Relaxed structures: Cmcm NaAlF4(010) on I-4 Cu2ZnSnS4(100)

3 cells of NaAlF4(010) on 1 of Cu2ZnSnS4(100), with [001] along [010]; the film is strained by +3.5% and −0.5% in the plane and −0.9% along its normal. The learned potential PET-MAD placed the film on the substrate, for up to three pairs of terminations. DFT then relaxed up to 6 Å on each side of the interface, with the rest of the substrate held and the rest of the film rigid, and the same atoms of each slab alone.

The interface (18 Al, 18 Cu, 72 F, 18 Na, 36 S, 9 Sn and 9 Zn atoms), relaxed in r2SCAN+rVV10:
180
Lattice="5.3958 0 0 0 10.7689 0 0 0 60.48" pbc="T T F"
S 1.429 9.623 6.707
S 3.938 6.584 6.771
Sn 2.661 8.156 8.02
Cu 0.255 10.191 8.413
Zn 5.148 5.97 8.471
Cu 2.686 2.675 9.238
S 1.24 1.166 9.565
S 4.138 4.163 9.617
S 1.423 6.748 9.714
S 4.058 9.38 9.695
Cu 2.729 5.372 10.992
Cu 0.019 8.05 10.975
Zn 2.709 10.719 10.989
Sn 0.029 2.676 11.08
S 4.102 6.687 12.291
S 1.262 9.462 12.329
S 1.463 4.11 12.425
S 3.975 1.28 12.454
Cu 0 0 13.718
Cu 2.698 2.692 13.718
Zn 0 5.385 13.718
Sn 2.698 8.077 13.718
S 1.393 1.3 14.988
S 3.968 4.085 15.023
S 1.305 6.684 15.145
S 4.125 9.469 15.11
Zn 2.698 0 16.416
Sn 0 2.692 16.416
Cu 2.698 5.385 16.416
Cu 0 8.077 16.416
S 4.091 6.684 17.686
S 1.27 9.469 17.721
S 4.003 1.3 17.843
S 1.428 4.085 17.808
Cu 0 0 19.113
Cu 2.698 2.692 19.113
Zn 0 5.385 19.113
Sn 2.698 8.077 19.113
S 1.393 1.3 20.384
S 3.968 4.085 20.419
S 1.305 6.684 20.541
S 4.125 9.469 20.506
Zn 2.698 0 21.811
Sn 0 2.692 21.811
Cu 2.698 5.385 21.811
Cu 0 8.077 21.811
S 4.091 6.684 23.082
S 1.27 9.469 23.116
S 4.003 1.3 23.239
S 1.428 4.085 23.204
Cu 0 0 24.509
Cu 2.698 2.692 24.509
Zn 0 5.385 24.509
Sn 2.698 8.077 24.509
S 1.435 1.269 25.781
S 3.931 4.113 25.798
S 1.29 6.687 25.936
S 4.139 9.461 25.904
Sn 5.347 2.65 27.125
Cu 2.65 5.355 27.233
Cu 5.38 8.057 27.259
Zn 2.702 10.714 27.264
S 3.972 6.742 28.492
S 1.358 9.358 28.546
S 1.253 4.124 28.591
S 4.174 1.164 28.691
Cu 2.725 2.671 29.032
Zn 0.25 5.933 29.701
Cu 5.164 10.173 29.807
Sn 2.789 8.151 30.217
S 1.469 6.564 31.388
S 3.944 9.699 31.519
Na 1.54 9.72 34
F 0.098 0.726 34.106
F 0.104 4.35 34.107
F 2.936 7.922 34.132
F 2.913 0.779 34.15
F 2.913 4.318 34.151
F 0.13 7.95 34.169
Na 1.488 2.543 34.275
Na 1.521 6.14 34.291
Al 4.221 0.747 35.331
Al 4.225 4.34 35.324
Al 4.22 7.938 35.339
F 4.269 2.546 35.445
F 4.221 6.133 35.444
F 4.191 9.73 35.466
F 0.199 0.746 36.6
F 2.889 0.782 36.632
F 2.893 4.329 36.63
F 0.206 4.351 36.594
F 0.161 7.926 36.639
F 2.861 7.913 36.616
F 1.515 2.548 37.789
F 1.528 6.133 37.788
F 1.537 9.726 37.783
Al 1.529 0.75 37.872
Al 1.53 4.341 37.876
Al 1.524 7.931 37.874
F 0.267 0.751 39.131
F 2.785 0.751 39.134
F 0.267 4.341 39.131
F 2.785 4.341 39.134
F 0.267 7.93 39.131
F 2.785 7.931 39.134
Na 4.224 2.546 39.468
Na 4.224 6.136 39.468
Na 4.224 9.725 39.468
Na 1.526 0.75 41.098
Na 1.526 4.34 41.098
Na 1.526 7.93 41.098
F 0.086 2.543 41.434
F 2.964 2.546 41.437
F 0.086 6.133 41.434
F 2.964 6.136 41.437
F 0.086 9.723 41.434
F 2.964 9.726 41.437
Al 4.224 2.545 42.697
Al 4.224 6.135 42.697
Al 4.224 9.724 42.697
F 4.223 0.75 42.778
F 4.223 4.34 42.778
F 4.223 7.93 42.778
F 0.179 2.549 43.941
F 2.878 2.547 43.946
F 0.179 6.138 43.941
F 2.878 6.137 43.946
F 0.179 9.728 43.941
F 2.878 9.727 43.946
F 1.527 0.754 45.105
F 1.527 4.343 45.105
F 1.527 7.933 45.105
Al 1.527 2.548 45.188
Al 1.527 6.138 45.188
Al 1.527 9.727 45.188
F 0.267 2.546 46.448
F 0.267 6.136 46.448
F 0.267 9.725 46.448
F 2.785 2.546 46.451
F 2.785 6.136 46.451
F 2.785 9.726 46.451
Na 4.224 0.751 46.785
Na 4.224 4.341 46.785
Na 4.224 7.931 46.785
Na 1.526 2.545 48.415
Na 1.526 6.135 48.415
Na 1.526 9.725 48.415
F 0.086 0.748 48.751
F 2.964 0.751 48.754
F 0.086 4.338 48.751
F 2.964 4.341 48.754
F 0.086 7.928 48.751
F 2.964 7.931 48.754
Al 4.225 0.749 50.012
Al 4.225 4.339 50.012
Al 4.225 7.929 50.012
F 4.224 2.544 50.097
F 4.224 6.134 50.097
F 4.224 9.724 50.097
F 0.179 0.75 51.261
F 2.879 0.749 51.267
F 0.179 4.339 51.261
F 2.879 4.338 51.267
F 0.179 7.929 51.261
F 2.879 7.928 51.267
F 1.526 2.543 52.433
F 1.526 6.133 52.433
F 1.526 9.723 52.433
Al 1.527 0.748 52.552
Al 1.527 4.338 52.552
Al 1.527 7.928 52.552
F 0.23 0.749 53.747
Na 4.223 2.545 53.722
F 0.23 4.339 53.747
Na 4.223 6.135 53.722
F 0.23 7.928 53.747
Na 4.223 9.724 53.722
F 2.819 0.749 53.753
F 2.819 4.339 53.753
F 2.819 7.929 53.753

The strained slab of Cmcm NaAlF4(010) alone (18 Al, 72 F and 18 Na atoms), relaxed in r2SCAN+rVV10:
108
Lattice="5.3958 0 0 0 10.7689 0 0 0 33.6" pbc="T T F"
F 0.13 0.75 6.99
F 2.937 0.75 6.994
Na 1.535 2.546 7.019
F 0.13 4.34 6.99
F 2.937 4.339 6.994
Na 1.535 6.135 7.019
F 0.13 7.929 6.99
F 2.937 7.929 6.994
Na 1.535 9.725 7.019
Al 4.233 0.75 8.19
Al 4.233 4.34 8.19
Al 4.233 7.929 8.19
F 4.232 2.546 8.309
F 4.233 6.135 8.309
F 4.232 9.725 8.309
F 0.188 0.752 9.476
F 2.886 0.752 9.48
F 0.188 4.341 9.475
F 2.886 4.341 9.48
F 0.189 7.93 9.475
F 2.885 7.932 9.48
F 1.533 2.546 10.645
F 1.533 6.136 10.645
F 1.534 9.726 10.645
Al 1.536 0.751 10.73
Al 1.536 4.341 10.73
Al 1.536 7.93 10.73
F 0.275 0.75 11.989
F 2.793 0.751 11.991
F 0.275 4.34 11.989
F 2.793 4.34 11.991
F 0.275 7.93 11.989
F 2.793 7.93 11.991
Na 4.233 2.545 12.326
Na 4.233 6.135 12.326
Na 4.233 9.725 12.326
Na 1.534 0.75 13.956
Na 1.534 4.339 13.956
Na 1.534 7.929 13.956
F 0.094 2.542 14.291
F 2.972 2.545 14.294
F 0.094 6.132 14.291
F 2.972 6.135 14.294
F 0.094 9.722 14.291
F 2.972 9.725 14.294
F 4.231 0.75 15.635
Al 4.233 2.544 15.554
F 4.231 4.339 15.635
Al 4.233 6.134 15.554
F 4.231 7.929 15.635
Al 4.233 9.723 15.554
F 0.188 2.548 16.798
F 2.886 2.547 16.803
F 0.188 6.138 16.798
F 2.886 6.136 16.803
F 0.188 9.727 16.798
F 2.886 9.726 16.803
F 1.535 0.753 17.962
Al 1.535 2.547 18.046
F 1.535 4.342 17.962
Al 1.535 6.137 18.046
F 1.535 7.932 17.962
Al 1.535 9.726 18.046
F 0.275 2.545 19.306
F 2.793 2.545 19.308
F 0.275 6.135 19.306
F 2.793 6.135 19.308
F 0.275 9.724 19.306
F 2.793 9.725 19.308
Na 4.233 0.75 19.643
Na 4.233 4.34 19.643
Na 4.233 7.93 19.643
Na 1.534 2.544 21.273
Na 1.534 6.134 21.273
Na 1.534 9.724 21.273
F 0.094 0.748 21.608
F 2.972 0.751 21.612
F 0.094 4.337 21.608
F 2.972 4.34 21.612
F 0.094 7.927 21.608
F 2.972 7.93 21.612
Al 4.233 0.749 22.869
Al 4.233 4.338 22.869
Al 4.233 7.928 22.869
F 4.232 2.544 22.955
F 4.232 6.133 22.955
F 4.232 9.723 22.955
F 0.188 0.749 24.118
F 2.887 0.748 24.125
F 0.188 4.338 24.118
F 2.887 4.337 24.125
F 0.188 7.928 24.118
F 2.887 7.927 24.125
F 1.534 2.542 25.291
F 1.534 6.132 25.291
F 1.534 9.722 25.291
Al 1.535 0.748 25.409
Al 1.535 4.337 25.409
Al 1.535 7.927 25.409
F 0.238 0.748 26.605
F 2.827 0.749 26.61
Na 4.232 2.544 26.579
F 0.238 4.338 26.605
F 2.827 4.338 26.61
Na 4.232 6.134 26.579
F 0.238 7.928 26.605
F 2.827 7.928 26.61
Na 4.232 9.723 26.579

The interface (18 Al, 18 Cu, 72 F, 18 Na, 36 S, 9 Sn and 9 Zn atoms), relaxed in r2SCAN+rVV10:
180
Lattice="5.3958 0 0 0 10.7689 0 0 0 60.48" pbc="T T F"
S 1.843 4.797 6.914
S 3.369 6.274 7.018
Sn 2.123 8.341 8.128
Zn 5.387 5.524 8.304
Cu 2.264 3.329 8.503
Cu 0.347 10.395 8.893
S 1.499 1.409 9.436
S 4.068 4.079 9.589
S 4.008 9.297 9.601
S 1.252 6.74 9.812
Cu 2.706 5.37 10.907
Zn 2.773 10.751 10.9
Sn 0.036 2.68 10.992
Cu 5.345 8.118 11.054
S 4.066 6.667 12.259
S 1.294 9.521 12.269
S 4.011 1.289 12.385
S 1.458 4.083 12.368
Cu 0 0 13.664
Cu 2.698 2.692 13.664
Zn 0 5.385 13.664
Sn 2.698 8.077 13.664
S 1.393 1.3 14.935
S 3.968 4.085 14.969
S 1.305 6.684 15.092
S 4.125 9.469 15.057
Zn 2.698 0 16.362
Sn 0 2.692 16.362
Cu 2.698 5.385 16.362
Cu 0 8.077 16.362
S 4.091 6.684 17.633
S 1.27 9.469 17.667
S 4.003 1.3 17.79
S 1.428 4.085 17.755
Cu 0 0 19.06
Cu 2.698 2.692 19.06
Zn 0 5.385 19.06
Sn 2.698 8.077 19.06
S 1.393 1.3 20.33
S 3.968 4.085 20.365
S 1.305 6.684 20.488
S 4.125 9.469 20.453
Zn 2.698 0 21.758
Sn 0 2.692 21.758
Cu 2.698 5.385 21.758
Cu 0 8.077 21.758
S 4.091 6.684 23.028
S 1.27 9.469 23.063
S 4.003 1.3 23.185
S 1.428 4.085 23.151
Cu 0 0 24.456
Cu 2.698 2.692 24.456
Zn 0 5.385 24.456
Sn 2.698 8.077 24.456
S 1.383 1.289 25.734
S 3.931 4.094 25.76
S 1.322 6.68 25.869
S 4.107 9.511 25.854
Sn 5.349 2.676 27.119
Cu 0.047 8.14 27.106
Cu 2.698 5.424 27.213
Zn 2.604 10.726 27.201
S 4.173 6.744 28.342
S 1.329 4.091 28.497
S 1.421 9.279 28.54
S 3.883 1.385 28.666
Cu 5.147 10.469 29.18
Cu 3.081 3.258 29.583
Zn 0.045 5.518 29.833
Sn 3.302 8.342 30.052
S 3.541 4.732 31.121
S 2.014 6.239 31.111
F 2.052 1.59 33.946
F 4.87 1.565 33.916
Na 3.492 3.369 33.85
F 4.848 8.707 33.934
F 2.038 8.758 33.907
F 2.066 5.087 34.011
F 4.886 5.186 33.961
Na 3.403 6.918 33.974
Na 3.459 10.545 34.08
Al 0.751 1.569 35.136
Al 0.757 8.737 35.125
Al 0.756 5.147 35.176
F 0.743 10.535 35.218
F 0.701 3.351 35.302
F 0.813 6.951 35.263
F 2.092 1.544 36.433
F 4.78 1.524 36.413
F 4.791 5.188 36.439
F 4.811 8.742 36.425
F 2.124 8.772 36.404
F 2.083 5.142 36.469
F 3.466 3.354 37.586
F 3.437 6.953 37.596
F 3.453 10.534 37.609
Al 3.45 1.561 37.683
Al 3.449 5.153 37.689
Al 3.453 8.743 37.683
F 2.192 1.563 38.942
F 4.71 1.563 38.945
F 2.192 5.152 38.942
F 4.71 5.153 38.945
F 2.192 8.742 38.942
F 4.71 8.742 38.945
Na 0.753 3.358 39.279
Na 0.753 6.947 39.279
Na 0.753 10.537 39.279
Na 3.451 1.562 40.909
Na 3.451 5.152 40.909
Na 3.451 8.741 40.909
F 2.011 3.355 41.245
F 4.889 3.358 41.248
F 2.011 6.944 41.245
F 4.889 6.947 41.248
F 2.011 10.534 41.245
F 4.889 10.537 41.248
Al 0.753 3.357 42.508
Al 0.753 6.946 42.508
Al 0.753 10.536 42.508
F 0.752 1.562 42.589
F 0.752 5.152 42.589
F 0.752 8.741 42.589
F 2.104 3.36 43.752
F 4.803 3.359 43.757
F 4.803 6.949 43.757
F 2.104 6.95 43.752
F 2.104 10.54 43.752
F 4.803 10.538 43.757
F 3.452 1.565 44.916
F 3.452 5.155 44.916
F 3.452 8.745 44.916
Al 3.452 3.359 44.999
Al 3.452 6.949 44.999
Al 3.452 10.539 44.999
F 2.192 3.357 46.259
F 4.71 3.358 46.262
F 2.192 6.947 46.259
F 4.71 6.947 46.262
F 2.192 10.537 46.259
F 4.71 10.537 46.262
Na 0.753 1.563 46.596
Na 0.753 5.152 46.596
Na 0.753 8.742 46.596
Na 3.451 3.357 48.226
Na 3.451 6.946 48.226
Na 3.451 10.536 48.226
F 2.011 1.56 48.562
F 4.889 1.563 48.565
F 2.011 5.15 48.562
F 4.889 5.153 48.565
F 2.011 8.739 48.562
F 4.889 8.742 48.565
Al 0.754 1.561 49.823
Al 0.754 5.151 49.823
Al 0.754 8.74 49.823
F 0.753 3.356 49.908
F 0.753 6.946 49.908
F 0.753 10.535 49.908
F 2.104 1.561 51.072
F 4.803 1.56 51.078
F 4.803 5.15 51.078
F 2.104 5.151 51.072
F 2.104 8.74 51.072
F 4.803 8.739 51.078
F 3.451 3.355 52.244
F 3.451 6.945 52.244
F 3.451 10.534 52.244
Al 3.452 1.56 52.363
Al 3.452 5.149 52.363
Al 3.452 8.739 52.363
Na 0.753 3.357 53.533
Na 0.753 6.946 53.533
Na 0.753 10.536 53.533
F 2.155 1.561 53.558
F 4.744 1.561 53.564
F 2.155 5.15 53.558
F 4.744 5.151 53.564
F 2.155 8.74 53.558
F 4.744 8.74 53.564
